Relaxed surfaces of Nb4AlC2 (P63/mmc)

Miller indices refer to the conventional cell with roughly a = 3.1 Å, c = 23.9 Å. A slab's termination, or an adsorbate's site, needn't be the most stable one. Unless it was free, the lattice is the bulk crystal's, which may come from another functional.

A (10-11) slab (8 Al, 16 C and 32 Nb atoms), relaxed in r2SCAN:
56
Lattice="3.1191 0 0 1.5595 24.0162 0 0 0 27.753" pbc="T T F"
Al 1.56 5.737 7.622
Nb 3.119 3.438 8.188
C 1.56 2.022 8.615
Nb 3.119 7.869 8.643
C 1.56 9.134 9.373
Nb 3.119 12.944 9.409
Nb 3.119 0.825 9.508
Al 3.119 5.483 10.142
C 1.56 14.157 10.145
Nb 3.119 22.219 10.302
Nb 3.119 10.226 10.441
Nb 1.56 3.154 10.677
C 1.56 20.849 10.865
Nb 1.56 7.645 11.15
Nb 3.119 15.124 11.286
C 3.119 1.783 11.42
Nb 3.119 19.623 11.744
Nb 1.56 12.604 11.875
C 3.119 8.847 12.141
Nb 1.56 0.476 12.2
Al 1.56 17.276 12.43
Al 1.56 5.21 12.693
C 3.119 13.722 12.928
Nb 1.56 21.954 12.889
Nb 1.56 9.942 13.202
Nb 3.119 2.877 13.308
C 3.119 20.638 13.651
Nb 3.119 7.361 13.77
Nb 1.56 14.832 13.983
C 1.56 1.556 14.102
Nb 1.56 19.316 14.445
Nb 3.119 12.251 14.551
C 1.56 8.471 14.825
Nb 3.119 0.239 14.864
Al 3.119 16.984 15.06
Al 3.119 4.917 15.323
C 1.56 13.346 15.612
Nb 3.119 21.717 15.553
Nb 3.119 9.59 15.878
Nb 1.56 2.57 16.009
C 1.56 20.41 16.333
Nb 1.56 7.069 16.467
Nb 3.119 14.548 16.603
C 3.119 1.344 16.888
Nb 3.119 19.039 17.076
Nb 1.56 11.968 17.312
Nb 3.119 23.99 17.451
C 3.119 8.037 17.608
Al 1.56 16.71 17.611
Nb 1.56 21.368 18.245
Nb 1.56 9.249 18.344
C 3.119 13.059 18.38
Nb 1.56 14.324 19.11
C 3.119 20.171 19.138
Nb 1.56 18.755 19.565
Al 3.119 16.456 20.131

A (10-13) slab (10 Al, 20 C and 40 Nb atoms), relaxed in r2SCAN:
70
Lattice="3.1191 0 0 1.5595 25.2021 0 0 0 29.1226" pbc="T T F"
Nb 3.119 7.018 7.567
C 1.56 8.047 8.496
Al 3.119 4.312 8.552
Nb 1.56 1.974 8.652
C 3.119 0.509 8.789
Nb 3.119 11.746 9.19
Nb 3.119 24.361 9.408
Nb 1.56 21.629 9.605
Nb 3.119 8.918 9.763
C 3.119 20.169 9.837
Nb 1.56 6.262 9.942
C 1.56 12.77 10.149
Nb 1.56 18.796 10.439
Al 3.119 16.367 10.667
Nb 3.119 1.186 11.049
Al 1.56 3.604 10.976
C 3.119 7.229 11.169
Nb 3.119 13.586 11.403
C 3.119 24.892 11.484
Nb 1.56 10.969 11.591
Nb 1.56 23.441 11.95
Nb 3.119 20.808 12.067
Nb 1.56 8.108 12.404
Nb 3.119 5.459 12.493
C 1.56 19.351 12.52
C 3.119 11.907 12.816
Al 1.56 15.477 13.038
Nb 3.119 17.898 13.022
Al 3.119 2.758 13.476
Nb 1.56 0.354 13.574
C 1.56 6.358 13.742
C 1.56 24.068 14.025
Nb 3.119 10.15 14.14
Nb 1.56 12.794 14.059
Nb 3.119 22.618 14.515
Nb 1.56 19.969 14.607
Nb 3.119 7.235 14.982
Nb 1.56 4.591 15.064
C 3.119 18.519 15.097
C 1.56 11.027 15.381
Nb 1.56 17.031 15.548
Al 3.119 14.628 15.646
Al 1.56 1.908 16.085
Nb 1.56 24.69 16.1
C 3.119 5.478 16.306
Nb 3.119 11.926 16.629
C 3.119 23.236 16.603
Nb 1.56 9.277 16.719
Nb 1.56 21.779 17.056
Nb 3.119 19.146 17.172
Nb 1.56 6.416 17.531
C 1.56 17.696 17.639
Nb 3.119 3.8 17.72
C 3.119 10.156 17.954
Al 1.56 13.781 18.147
Nb 3.119 16.199 18.074
Al 3.119 1.018 18.456
Nb 3.119 23.791 18.684
C 1.56 4.615 18.974
Nb 1.56 11.123 19.18
C 1.56 22.418 19.286
Nb 3.119 8.467 19.36
Nb 3.119 20.959 19.517
Nb 1.56 18.226 19.714
Nb 3.119 5.639 19.932
C 3.119 16.876 20.333
Nb 1.56 15.411 20.47
C 1.56 9.338 20.627
Al 3.119 13.073 20.571
Nb 3.119 10.367 21.555

A (10-10) slab (8 Al, 16 C and 32 Nb atoms), relaxed in r2SCAN:
56
Lattice="3.1191 0 0 0 23.8638 0 0 0 29.1865" pbc="T T F"
Al 1.56 5.966 7.697
Nb 0 3.737 8.494
Nb 0 8.195 8.494
C 1.56 2.375 9.069
C 1.56 9.557 9.069
Nb 0 1.279 10.083
Nb 0 10.653 10.083
Al 0 5.966 10.225
Nb 1.56 3.715 11.004
Nb 1.56 8.217 11.004
Nb 1.56 13.178 11.122
Nb 1.56 22.618 11.122
C 0 14.483 11.822
C 0 21.313 11.822
C 0 2.433 11.888
C 0 9.499 11.888
Nb 1.56 1.212 12.794
Al 1.56 5.966 12.804
Nb 1.56 10.72 12.794
Nb 1.56 15.617 12.816
Nb 1.56 20.178 12.816
Nb 0 3.715 13.655
Nb 0 8.217 13.655
Nb 0 13.18 13.72
Al 0 17.898 13.706
Nb 0 22.616 13.72
C 1.56 2.481 14.575
C 1.56 9.451 14.575
C 1.56 14.413 14.611
C 1.56 21.383 14.611
Nb 0 1.248 15.466
Al 0 5.966 15.481
Nb 0 10.684 15.466
Nb 0 15.647 15.532
Nb 0 20.149 15.532
Nb 1.56 3.686 16.37
Nb 1.56 8.246 16.37
Nb 1.56 13.143 16.392
Al 1.56 17.898 16.382
Nb 1.56 22.652 16.392
C 0 14.365 17.299
C 0 21.431 17.299
C 0 2.551 17.364
C 0 9.381 17.364
Nb 1.56 1.246 18.065
Nb 1.56 10.686 18.065
Nb 1.56 15.647 18.183
Nb 1.56 20.149 18.183
Al 0 17.898 18.962
Nb 0 13.211 19.104
Nb 0 22.585 19.104
C 1.56 14.307 20.118
C 1.56 21.489 20.118
Nb 0 15.669 20.692
Nb 0 20.127 20.692
Al 1.56 17.898 21.489

A (10-18) slab (12 Al, 24 C and 48 Nb atoms), relaxed in r2SCAN:
84
Lattice="3.1191 0 0 0 32.1941 0 0 0 26.4423" pbc="T T F"
Nb 1.56 10.769 7.553
Nb 0 23.484 7.733
C 1.56 24.953 7.652
Al 1.56 13.696 7.753
C 1.56 8.831 8.02
Nb 0 26.376 8.096
Nb 1.56 3.694 8.198
C 1.56 17.614 8.432
Nb 1.56 6.807 8.525
Nb 0 16.099 8.455
C 1.56 1.705 8.624
Nb 0 19.063 8.774
Al 1.56 28.643 8.878
Nb 1.56 31.849 9.06
Nb 0 9.194 9.482
Al 0 12.01 9.605
Nb 1.56 21.593 9.605
C 0 23.113 9.788
C 0 7.05 9.961
Nb 1.56 24.669 9.965
Nb 0 1.975 10.075
Nb 0 4.928 10.459
Nb 1.56 14.26 10.49
C 0 32.004 10.491
C 0 15.796 10.591
Nb 1.56 17.31 10.739
Al 0 26.961 10.831
Nb 0 29.848 10.95
Nb 1.56 7.374 11.472
Nb 0 19.795 11.632
Al 1.56 10.234 11.672
C 1.56 21.321 11.757
Nb 0 22.863 11.925
Nb 1.56 0.093 12.006
C 1.56 5.235 11.955
Nb 1.56 3.132 12.48
Nb 0 12.469 12.486
C 1.56 30.145 12.472
C 1.56 14.009 12.648
Nb 0 15.533 12.76
Al 1.56 25.132 12.791
Nb 1.56 28.01 12.963
Nb 0 5.555 13.479
Al 0 8.433 13.651
Nb 1.56 18.032 13.682
C 0 19.556 13.794
C 0 3.42 13.97
Nb 1.56 21.096 13.956
Nb 0 30.433 13.962
Nb 0 1.277 14.436
Nb 1.56 10.702 14.517
C 0 28.33 14.487
C 0 12.244 14.686
Nb 1.56 13.77 14.81
Al 0 23.331 14.771
Nb 0 26.19 14.97
Nb 1.56 3.717 15.492
Al 1.56 6.604 15.612
Nb 0 16.255 15.703
C 1.56 17.768 15.851
C 1.56 1.561 15.951
Nb 0 19.305 15.952
Nb 1.56 28.637 15.984
Nb 1.56 31.59 16.367
Nb 0 8.896 16.477
C 1.56 26.515 16.481
C 1.56 10.451 16.654
Nb 0 11.972 16.837
Al 1.56 21.554 16.837
Nb 1.56 24.371 16.96
Nb 0 1.715 17.382
Al 0 4.922 17.564
Nb 1.56 14.502 17.669
C 0 31.86 17.818
Nb 0 26.757 17.917
C 0 15.951 18.011
Nb 1.56 17.466 17.987
Nb 0 29.87 18.244
Nb 1.56 7.189 18.347
C 0 24.734 18.423
Nb 1.56 10.081 18.71
Al 0 19.869 18.689
C 0 8.612 18.79
Nb 0 22.796 18.889

A (0001) slab (2 Al, 4 C and 8 Nb atoms), relaxed in r2SCAN:
14
Lattice="3.1191 0 0 -1.5595 2.7012 0 0 0 36.1493" pbc="T T F"
Nb 0 1.801 7.438
C 0 0 8.603
Nb 1.56 0.9 9.859
Al 0 1.801 12.11
Nb 1.56 0.9 14.336
C 0 0 15.594
Nb 0 1.801 16.825
Nb 1.56 0.9 19.324
C 0 0 20.555
Nb 0 1.801 21.813
Al 1.56 0.9 24.039
Nb 0 1.801 26.291
C 0 0 27.547
Nb 1.56 0.9 28.711

A (10-15) slab (10 Al, 20 C and 40 Nb atoms), relaxed in r2SCAN:
70
Lattice="3.1191 0 0 1.5595 27.4207 0 0 0 26.4398" pbc="T T F"
C 3.119 12.38 7.453
Nb 3.119 10.588 8.306
Nb 1.56 4.973 8.358
Al 1.56 16.031 8.438
C 1.56 19.94 8.373
Nb 3.119 21.418 8.43
C 3.119 25.617 8.439
Nb 1.56 13.124 8.539
Nb 1.56 27.084 8.582
Nb 3.119 18.471 8.688
Nb 3.119 7.525 8.827
Nb 1.56 24.16 8.769
Al 1.56 2.014 8.878
C 1.56 11.22 9.637
C 3.119 5.527 9.662
Nb 1.56 9.215 10.64
Al 3.119 14.689 10.581
Nb 3.119 3.564 10.655
Nb 1.56 20.123 10.683
C 3.119 18.602 10.839
Nb 3.119 25.804 10.779
C 1.56 24.251 10.908
Nb 1.56 17.076 11.046
Nb 1.56 6.157 11.067
Nb 3.119 11.85 11.05
Nb 3.119 22.735 11.076
Al 3.119 0.762 11.162
C 3.119 9.889 12.015
C 1.56 4.213 12.063
Nb 1.56 2.255 13.008
Nb 3.119 7.926 13.012
Al 1.56 13.35 12.976
Nb 3.119 18.793 13.008
Nb 1.56 24.48 13.093
C 1.56 17.275 13.203
C 3.119 22.931 13.237
Nb 3.119 15.726 13.347
Nb 3.119 4.86 13.428
Nb 1.56 10.53 13.432
Nb 1.56 21.413 13.431
Al 3.119 26.856 13.464
C 3.119 2.897 14.425
C 1.56 8.572 14.377
Al 3.119 12.023 15.278
Nb 3.119 0.936 15.39
Nb 1.56 6.628 15.373
Nb 1.56 17.471 15.364
Nb 3.119 23.13 15.394
C 3.119 15.955 15.532
C 1.56 21.604 15.601
Nb 1.56 14.402 15.661
Nb 1.56 3.571 15.8
Nb 3.119 9.222 15.784
Nb 3.119 20.083 15.757
Al 1.56 25.517 15.859
C 1.56 1.566 16.803
C 3.119 7.259 16.778
Nb 3.119 5.261 17.613
Al 1.56 10.771 17.562
Nb 3.119 16.046 17.671
Nb 1.56 21.735 17.752
Nb 3.119 13.122 17.858
Nb 3.119 27.082 17.901
C 1.56 14.589 18.001
Nb 1.56 18.788 18.01
Al 3.119 24.175 18.002
Nb 3.119 2.197 18.134
Nb 1.56 7.813 18.082
C 3.119 20.266 18.067
C 3.119 0.405 18.986

A (1 0 -1 11) slab (14 Al, 28 C and 56 Nb atoms), relaxed in r2SCAN:
98
Lattice="3.1191 0 0 1.5595 38.1099 0 0 0 26.4235" pbc="T T F"
Nb 1.56 8.849 7.544
Nb 1.56 16.126 7.578
C 1.56 6.849 7.706
C 3.119 17.59 7.794
Nb 1.56 4.808 7.862
Nb 1.56 23.488 8.001
Al 1.559 11.696 8.139
C 3.119 24.959 8.163
Nb 1.56 18.984 8.358
Al 1.559 29.94 8.737
Nb 1.559 37.767 8.726
Nb 1.559 26.294 8.83
Nb 1.56 33.647 8.943
C 1.559 35.73 8.864
Nb 3.12 6.976 9.202
Nb 3.119 13.923 9.175
C 3.119 4.795 9.303
Nb 3.12 2.617 9.477
Nb 3.119 21.317 9.549
C 1.56 15.411 9.582
Al 3.119 9.743 9.741
Nb 3.119 16.886 9.986
C 1.559 22.785 9.97
Al 3.119 28.235 10.047
Nb 3.119 35.762 10.327
Nb 3.119 24.286 10.397
C 3.119 33.575 10.38
Nb 3.119 31.371 10.483
Nb 1.56 4.864 10.845
C 1.56 2.677 10.971
Nb 1.56 11.828 10.965
Nb 1.56 0.5 11.138
C 3.119 13.329 11.283
Nb 1.559 19.216 11.262
Al 1.56 7.672 11.514
C 3.119 20.7 11.633
Nb 1.56 14.81 11.662
Al 1.559 26.339 11.667
Nb 1.56 33.6 11.924
Nb 1.559 22.198 12.045
C 1.559 31.419 12.048
Nb 1.559 29.229 12.174
Nb 3.12 2.761 12.518
C 3.119 0.583 12.676
Nb 3.119 9.763 12.659
Nb 1.56 36.528 12.865
Nb 3.119 17.131 13.003
C 1.56 11.266 13.061
Al 3.119 5.597 13.154
Al 3.119 24.29 13.269
Nb 3.119 12.755 13.42
C 1.559 18.62 13.362
Nb 3.119 31.468 13.559
C 3.119 29.303 13.747
Nb 3.119 20.124 13.765
Nb 3.119 27.125 13.905
Nb 1.56 0.657 14.25
Nb 1.56 7.688 14.378
C 3.119 36.577 14.376
Nb 3.119 34.396 14.5
Al 1.56 3.547 14.757
C 3.119 9.186 14.791
Nb 1.559 15.076 14.762
Al 1.559 22.214 14.91
C 3.119 16.557 15.14
Nb 1.56 10.67 15.161
Nb 1.559 29.386 15.286
Nb 1.56 18.058 15.459
C 1.559 27.209 15.452
Nb 1.559 25.022 15.578
Nb 1.56 36.625 15.94
Nb 3.119 5.6 16.027
C 1.56 34.421 16.044
Nb 1.56 32.234 16.096
Al 3.119 1.651 16.376
Nb 3.119 13 16.438
C 1.56 7.102 16.453
Al 3.119 20.143 16.683
C 1.56 14.475 16.842
Nb 3.119 8.57 16.874
Nb 3.118 27.269 16.946
C 3.119 25.092 17.12
Nb 3.119 15.963 17.248
Nb 3.119 22.911 17.221
Nb 3.119 34.349 17.48
Nb 1.56 3.593 17.593
C 3.119 32.266 17.56
Nb 3.12 30.229 17.698
Al 3.119 38.056 17.687
Nb 1.56 10.902 18.066
C 3.119 4.928 18.26
Al 1.56 18.19 18.284
Nb 1.56 6.398 18.423
C 3.119 12.296 18.629
Nb 1.559 25.078 18.561
C 1.559 23.037 18.718
Nb 1.56 13.76 18.846
Nb 1.559 21.037 18.88

A (20-21) slab (16 Al, 32 C and 64 Nb atoms), relaxed in r2SCAN:
112
Lattice="3.1191 0 0 1.5595 47.8039 0 0 0 29.8377" pbc="T T F"
Al 1.56 5.83 7.74
Nb 3.119 3.568 8.434
Nb 3.119 8.015 8.648
C 1.56 2.18 8.943
Al 1.56 29.707 8.921
C 1.56 9.347 9.29
Nb 3.119 27.435 9.594
Nb 3.119 31.888 9.837
Nb 3.119 1.036 9.903
C 1.56 26.04 10.09
Al 3.119 5.708 10.27
Nb 3.119 10.394 10.355
Nb 3.119 36.995 10.369
C 1.56 33.187 10.507
Nb 3.119 46.271 10.818
Nb 1.56 3.424 10.942
Nb 3.119 24.888 11.041
C 1.56 38.239 11.05
Nb 1.56 7.916 11.158
Al 3.119 29.574 11.449
Nb 1.56 12.867 11.509
Nb 3.119 34.328 11.523
C 1.56 44.936 11.455
C 3.119 2.103 11.763
Nb 1.56 22.304 11.963
C 3.119 9.153 12.103
Nb 1.56 27.274 12.093
Nb 3.119 39.258 12.144
C 3.119 14.136 12.271
Nb 1.56 31.784 12.351
Nb 3.119 43.756 12.393
Nb 1.56 0.839 12.608
C 3.119 20.963 12.596
Al 1.56 5.583 12.848
C 3.119 25.939 12.902
Nb 1.56 36.769 12.85
Nb 1.56 10.329 13.066
Al 1.56 41.454 13.191
Nb 1.56 15.222 13.318
C 3.119 33.03 13.285
Nb 1.56 46.143 13.417
Nb 1.56 19.78 13.532
Nb 3.119 3.295 13.593
Nb 1.56 24.672 13.747
Nb 3.119 7.787 13.808
C 3.119 37.933 13.85
Al 1.56 29.424 14.008
Nb 3.119 12.744 14.104
C 3.119 44.868 14.246
Al 3.119 17.458 14.31
Nb 1.56 34.174 14.295
C 1.56 2.018 14.451
Nb 3.119 22.168 14.558
Nb 3.119 27.126 14.733
C 1.56 8.977 14.785
Nb 1.56 39.09 14.854
Nb 3.119 31.624 14.983
C 1.56 13.933 15.053
Nb 1.56 43.587 15.104
Nb 3.119 0.742 15.279
C 1.56 20.892 15.387
Al 3.119 5.452 15.528
Nb 3.119 36.54 15.542
C 1.56 25.845 15.591
Nb 3.119 10.165 15.734
Al 3.119 41.289 15.83
Nb 3.119 15.123 16.03
C 1.56 32.78 15.987
Nb 3.119 46.042 16.091
Nb 3.119 19.615 16.245
Nb 1.56 3.13 16.305
Nb 3.119 24.571 16.42
Nb 1.56 7.688 16.52
Al 3.119 29.26 16.646
C 1.56 37.683 16.552
Nb 1.56 12.581 16.771
C 1.56 44.775 16.936
Al 1.56 17.327 16.989
Nb 3.119 33.945 16.987
C 3.119 1.947 17.242
Nb 1.56 22.07 17.23
Nb 1.56 26.958 17.444
Nb 3.119 38.93 17.486
C 3.119 8.774 17.567
C 3.119 13.757 17.735
Nb 1.56 31.456 17.693
Nb 3.119 43.44 17.745
Nb 1.56 0.606 17.875
C 3.119 20.807 18.075
Nb 1.56 10.043 18.329
Nb 1.56 36.386 18.315
C 3.119 25.778 18.383
Al 1.56 41.139 18.388
Nb 1.56 14.993 18.679
C 3.119 32.475 18.787
Nb 1.56 45.826 18.797
Nb 1.56 19.486 18.896
Nb 1.56 24.443 19.02
C 3.119 37.527 19.331
Nb 3.119 12.516 19.482
Nb 1.56 33.719 19.468
Al 3.119 17.202 19.568
C 3.119 44.674 19.748
Nb 3.119 21.874 19.935
Nb 1.56 38.825 20.001
Nb 1.56 43.279 20.244
C 1.56 13.562 20.548
C 1.56 20.729 20.895
Al 3.119 41.007 20.917
Nb 3.119 14.895 21.189
Nb 3.119 19.341 21.404
Al 1.56 17.08 22.097

A (10-16) slab (10 Al, 20 C and 40 Nb atoms), relaxed in r2SCAN:
70
Lattice="3.1191 0 0 0 28.8471 0 0 0 25.4726" pbc="T T F"
C 1.56 0.532 7.349
C 0 14.795 7.46
Nb 0 2.001 7.592
Nb 0 27.936 7.621
Nb 1.56 7.32 7.784
Al 1.56 4.329 8.065
Nb 0 12.939 8.168
Nb 0 9.831 8.454
Nb 1.56 15.45 8.602
Al 1.56 18.372 8.734
C 1.56 22.281 8.985
C 0 7.771 9.128
Nb 0 20.783 9.191
Nb 0 23.754 9.156
C 1.56 13.461 9.544
Nb 1.56 0.565 9.675
Nb 1.56 26.338 9.72
C 0 27.86 9.713
Nb 0 5.734 9.963
Al 0 2.912 10.242
Nb 1.56 11.38 10.381
Nb 1.56 8.285 10.578
Al 0 16.853 10.761
Nb 0 13.976 11.002
Nb 1.56 22.247 11.317
C 1.56 6.269 11.417
Nb 1.56 19.195 11.426
C 0 20.73 11.355
C 0 11.941 11.805
Nb 0 24.802 11.933
C 1.56 26.333 11.872
Nb 0 27.886 11.87
Nb 1.56 4.242 12.204
Al 1.56 1.389 12.437
Nb 0 9.903 12.641
Nb 0 6.803 12.831
Al 1.56 15.317 13.036
Nb 1.56 12.464 13.269
Nb 0 20.751 13.54
Nb 0 17.667 13.602
C 1.56 19.22 13.6
C 0 4.765 13.667
Nb 1.56 26.358 14.046
C 1.56 10.437 14.056
C 0 24.823 14.118
Nb 1.56 23.306 14.156
Nb 0 2.73 14.471
Al 0 28.701 14.711
Nb 1.56 8.421 14.895
Nb 1.56 5.326 15.092
Al 0 13.794 15.23
Nb 0 10.972 15.51
Nb 1.56 16.141 15.798
C 0 17.693 15.759
Nb 1.56 19.215 15.753
C 1.56 3.245 15.929
C 0 8.935 16.345
Nb 0 21.799 16.317
Nb 0 24.771 16.282
C 1.56 23.272 16.488
Al 1.56 27.181 16.739
Nb 1.56 1.256 16.87
Nb 0 6.875 17.018
Nb 0 3.767 17.304
Al 1.56 12.378 17.407
Nb 1.56 9.386 17.688
Nb 0 14.705 17.881
Nb 0 17.617 17.851
C 0 1.911 18.012
C 1.56 16.174 18.123

A (10-15) slab (10 Al, 20 C and 40 Nb atoms), relaxed in r2SCAN:
70
Lattice="3.1191 0 0 1.5595 27.4207 0 0 0 26.6284" pbc="T T F"
C 3.119 8.143 7.501
Nb 3.119 6.375 8.368
Nb 1.56 11.941 8.523
C 3.119 21.219 8.472
Nb 1.56 22.694 8.507
C 1.56 26.89 8.458
Nb 1.56 0.938 8.599
Nb 1.56 8.918 8.593
Al 3.119 17.285 8.556
Nb 1.56 19.754 8.8
Nb 3.119 25.439 8.804
Al 3.119 3.285 8.943
Nb 3.119 14.486 8.979
C 1.56 6.97 9.684
C 3.119 12.542 9.838
Nb 1.56 4.931 10.662
Nb 3.119 10.572 10.802
Al 1.56 15.997 10.804
Nb 3.119 21.421 10.778
Nb 1.56 27.115 10.796
C 3.119 25.554 10.937
C 1.56 19.904 10.953
Nb 3.119 7.57 11.097
Nb 1.56 24.036 11.13
Al 1.56 2.096 11.178
Nb 3.119 18.374 11.168
Nb 1.56 13.167 11.267
C 3.119 5.601 12.05
C 1.56 11.177 12.203
Nb 3.119 3.616 13.027
Nb 1.56 20.118 13.12
Nb 3.119 25.807 13.11
Nb 1.56 9.237 13.182
Al 3.119 14.681 13.161
C 3.119 18.602 13.331
C 1.56 24.265 13.297
Nb 1.56 6.209 13.447
Al 3.119 0.765 13.467
Nb 1.56 17.06 13.518
Nb 3.119 22.749 13.508
Nb 3.119 11.83 13.601
C 1.56 4.269 14.425
C 3.119 9.845 14.578
Nb 1.56 2.279 15.361
Nb 3.119 7.876 15.531
Al 1.56 13.351 15.451
Nb 3.119 18.831 15.498
Nb 1.56 24.493 15.46
C 1.56 17.313 15.691
C 3.119 22.963 15.676
Nb 3.119 4.875 15.826
Nb 3.119 15.752 15.833
Al 3.119 26.87 15.824
Nb 1.56 21.446 15.85
Nb 1.56 10.515 15.967
C 3.119 2.905 16.791
C 1.56 8.477 16.944
Nb 3.119 0.96 17.65
Al 3.119 12.161 17.685
Nb 1.56 17.428 17.825
Nb 3.119 23.113 17.828
Nb 1.56 6.528 18.035
Nb 1.56 14.508 18.03
Nb 1.56 3.505 18.105
Nb 3.119 20.173 18.121
Al 1.56 25.582 18.072
C 3.119 15.977 18.17
C 1.56 21.648 18.156
Nb 3.119 9.072 18.261
C 3.119 7.303 19.127

A (20-23) slab (16 Al, 32 C and 64 Nb atoms), relaxed in r2SCAN with the first 56 atoms held:
112
Lattice="3.1191 0 0 1.5595 48.4106 0 0 0 28.389" pbc="T T F"
Al 1.56 16.892 11.678
Nb 1.56 38.829 11.75
C 3.119 44.607 11.817
Nb 3.119 2.483 11.972
C 3.119 13.306 11.983
Nb 3.119 24.154 11.998
Nb 1.56 9.479 12.246
Nb 3.119 36.219 12.22
Nb 1.56 21.544 12.468
C 1.56 32.391 12.483
Nb 1.56 43.214 12.494
C 1.56 1.091 12.648
Nb 3.119 6.869 12.716
Al 3.119 28.806 12.788
Al 3.119 40.871 13.01
Nb 1.56 14.397 13.081
C 3.119 20.176 13.149
Nb 1.56 26.462 13.303
C 1.56 37.285 13.314
Nb 1.56 48.133 13.329
Nb 3.119 11.787 13.551
Nb 3.119 33.458 13.578
C 1.56 7.96 13.815
Nb 1.56 18.783 13.826
Nb 3.119 45.523 13.8
C 3.119 25.07 13.98
Nb 1.56 30.848 14.048
Al 3.119 4.375 14.119
Al 3.119 16.44 14.341
Nb 3.119 38.377 14.413
C 1.56 44.155 14.481
Nb 1.56 2.031 14.635
C 1.56 12.854 14.646
Nb 1.56 23.702 14.661
Nb 3.119 9.027 14.909
Nb 1.56 35.767 14.883
Nb 3.119 21.092 15.131
C 3.119 31.939 15.146
Nb 3.119 42.762 15.157
C 3.119 0.638 15.312
Nb 1.56 6.417 15.379
Al 1.56 28.354 15.451
Nb 3.119 13.945 15.744
Al 1.56 40.419 15.673
C 1.56 19.723 15.812
Nb 3.119 26.01 15.966
C 3.119 36.833 15.977
Nb 3.119 47.681 15.993
Nb 1.56 11.335 16.214
Nb 1.56 33.006 16.241
C 3.119 7.508 16.478
Nb 3.119 18.331 16.489
Nb 1.56 45.071 16.463
C 1.56 24.618 16.643
Nb 3.119 30.396 16.711
Al 1.56 3.922 16.782
Nb 3.119 7.681 7.614
Al 3.119 29.639 7.71
Nb 1.56 27.333 8.178
C 1.56 8.839 8.372
Nb 3.119 12.625 8.478
C 3.119 25.899 8.528
Nb 1.56 31.665 8.898
Al 3.119 5.154 8.999
C 1.56 13.827 9.241
Nb 1.56 24.651 9.344
Nb 1.56 2.864 9.465
Nb 3.119 9.884 9.497
C 3.119 32.87 9.714
Nb 1.56 36.679 9.819
C 3.119 1.445 9.856
Nb 3.119 21.994 9.918
Nb 1.56 7.289 10.079
Al 1.56 29.226 10.247
Nb 3.119 14.765 10.405
C 1.56 20.586 10.38
C 3.119 37.883 10.582
Nb 1.56 0.21 10.689
Nb 3.119 26.893 10.664
Nb 1.56 33.882 10.844
Nb 1.56 12.214 10.922
C 3.119 8.433 11.143
Nb 3.119 19.301 11.171
C 1.56 25.498 11.326
Nb 1.56 45.977 11.271
Nb 3.119 31.288 11.414
Al 1.56 4.829 11.501
Al 1.56 15.999 16.904
Nb 1.56 37.935 17.047
C 3.119 43.726 17.135
Nb 3.119 23.245 17.191
Nb 3.119 1.505 17.297
Nb 1.56 8.602 17.321
C 3.119 12.324 17.389
Nb 3.119 35.342 17.616
Nb 1.56 20.591 17.781
Nb 1.56 42.331 17.796
C 1.56 31.342 17.878
C 1.56 0.231 18.094
Nb 1.56 13.52 18.227
Al 3.119 39.998 18.215
Nb 1.56 47.232 18.54
C 3.119 19.344 18.608
Nb 3.119 32.545 18.642
C 1.56 36.353 18.746
Nb 1.56 17.91 18.967
Nb 3.119 44.568 19.119
Al 3.119 15.579 19.387
Nb 3.119 37.558 19.563
C 1.56 43.322 19.936
Nb 3.119 41.889 20.283
Al 1.56 39.583 20.753
